Relaxed structures: In0.125Al0.875Sb/AlAs0.0625Sb0.9375 on GaSb(001)

Each layer is strained to the substrate's lattice, and an alloy is one quasirandom cell.

A superlattice of the two layers (Al44As2In4Sb46), relaxed in r2SCAN:
96
Lattice="8.6394 0 0 0 8.6394 0 0 0 37.3855" pbc="T T T"
Al 0.054 4.336 0.751
Al 4.269 4.335 0.759
In 0.023 8.624 0.804
Al 4.292 8.624 0.802
Sb 6.484 4.408 2.244
Sb 2.159 4.322 2.391
Sb 6.393 8.551 2.385
Sb 2.243 0 2.479
Al 2.171 2.18 3.985
In 6.47 2.197 3.95
Al 6.468 6.443 3.959
Al 2.17 6.461 3.987
Sb 4.326 6.462 5.545
Sb 8.632 6.473 5.527
Sb 0.074 2.163 5.601
Sb 4.245 2.171 5.619
Al 0.01 4.334 7.124
Al 4.311 4.334 7.126
Al 0.007 8.622 7.118
Al 4.312 8.621 7.12
Sb 2.169 4.329 8.677
Sb 6.471 4.319 8.661
Sb 2.16 8.629 8.693
Sb 6.479 8.638 8.677
Al 2.175 2.173 10.235
Al 6.464 2.17 10.23
Al 2.174 6.466 10.235
Al 6.463 6.468 10.228
Sb 0.004 6.392 11.736
Sb 4.323 2.164 11.825
Sb 8.636 2.246 11.753
Sb 4.313 6.474 11.808
Al 0.003 4.331 13.392
Al 4.319 4.33 13.39
In 0.02 8.63 13.379
Al 4.303 8.628 13.369
Sb 6.48 4.399 14.945
Sb 2.25 0.003 15.04
Sb 2.163 4.319 14.961
Sb 6.392 8.554 14.97
Al 2.176 6.462 16.549
In 6.465 2.149 16.606
Al 2.178 2.18 16.553
Al 6.464 6.486 16.597
Sb 0.024 6.505 18.116
Sb 0.11 2.137 18.199
Sb 4.21 2.153 18.237
Sb 4.295 6.486 18.153
Al 0.025 4.34 19.664
Al 4.297 4.34 19.708
Al 0.126 8.619 19.757
Al 4.194 8.618 19.767
Sb 6.491 4.322 21.201
As 2.157 8.619 21.233
Sb 6.482 8.636 21.182
Sb 2.149 4.34 21.251
Al 2.157 2.052 22.661
Al 6.483 2.151 22.736
Al 6.483 6.488 22.743
Al 2.156 6.588 22.697
Sb 0.019 2.142 24.257
Sb 4.302 2.144 24.252
Sb 0.011 6.498 24.272
Sb 4.309 6.497 24.267
Al 4.323 0.004 25.826
Al 8.636 0.004 25.827
Al 0.012 4.317 25.804
Al 4.308 4.317 25.804
Sb 2.158 0.001 27.365
Sb 6.481 0.003 27.37
Sb 2.159 4.32 27.368
Sb 6.481 4.319 27.373
Al 6.484 2.143 28.934
Al 2.156 2.157 28.912
Al 2.156 6.483 28.912
Al 6.484 6.498 28.935
Sb 0.014 2.138 30.483
Sb 4.306 2.129 30.466
Sb 0.015 6.503 30.488
Sb 4.305 6.511 30.47
Al 0.001 4.318 31.997
Al 4.319 4.317 31.954
Al 0.101 0.004 32.087
Al 4.221 0.004 32.079
As 2.165 0.01 33.521
Sb 6.477 0.003 33.543
Sb 2.181 4.312 33.507
Sb 6.457 4.318 33.52
Al 2.178 6.579 34.935
Al 2.178 2.063 34.974
Al 6.458 2.168 35.083
Al 6.458 6.473 35.076
Sb 0.031 2.22 36.538
Sb 0.047 6.421 36.503
Sb 4.286 2.138 36.622
Sb 4.268 6.501 36.588
